Relaxed crystal structures

Rb2LiYF6 (Fm-3m), relaxed in HSE06:
{"group": "Fm-3m", "cell": {"a": 8.607}, "sites": [["Rb", "8c", 0.25, 0.25, 0.25], ["Li", "4a", 0, 0, 0], ["Y", "4b", 0.5, 0.5, 0.5], ["F", "24e", 0.2484, 0, 0]]}

Cs2NaYF6 (Fm-3m), relaxed in HSE06:
{"group": "Fm-3m", "cell": {"a": 9.116}, "sites": [["Cs", "8c", 0.25, 0.25, 0.25], ["Na", "4a", 0, 0, 0], ["Y", "4b", 0.5, 0.5, 0.5], ["F", "24e", 0.2614, 0, 0]]}

Rb2NaYF6 (Fm-3m), relaxed in HSE06:
{"group": "Fm-3m", "cell": {"a": 8.915}, "sites": [["Rb", "8c", 0.25, 0.25, 0.25], ["Na", "4a", 0, 0, 0], ["Y", "4b", 0.5, 0.5, 0.5], ["F", "24e", 0.2577, 0, 0]]}

Cs2LiYF6 (Fm-3m), relaxed in HSE06:
{"group": "Fm-3m", "cell": {"a": 8.878}, "sites": [["Cs", "8c", 0.25, 0.25, 0.25], ["Li", "4a", 0, 0, 0], ["Y", "4b", 0.5, 0.5, 0.5], ["F", "24e", 0.254, 0, 0]]}

LiTl2YF6 (Fm-3m), relaxed in HSE06:
{"group": "Fm-3m", "cell": {"a": 8.626}, "sites": [["Tl", "8c", 0.25, 0.25, 0.25], ["Li", "4a", 0, 0, 0], ["Y", "4b", 0.5, 0.5, 0.5], ["F", "24e", 0.2482, 0, 0]]}

CsLi2YF6 (Fm-3m), relaxed in HSE06:
{"group": "Fm-3m", "cell": {"a": 7.805}, "sites": [["Li", "8c", 0.25, 0.25, 0.25], ["Cs", "4a", 0, 0, 0], ["Y", "4b", 0.5, 0.5, 0.5], ["F", "24d", 0, 0.25, 0.25]]}

Cs2KYF6 (Fm-3m), relaxed in HSE06:
{"group": "Fm-3m", "cell": {"a": 9.522}, "sites": [["Cs", "8c", 0.25, 0.25, 0.25], ["K", "4a", 0, 0, 0], ["Y", "4b", 0.5, 0.5, 0.5], ["F", "24e", 0.2724, 0, 0]]}
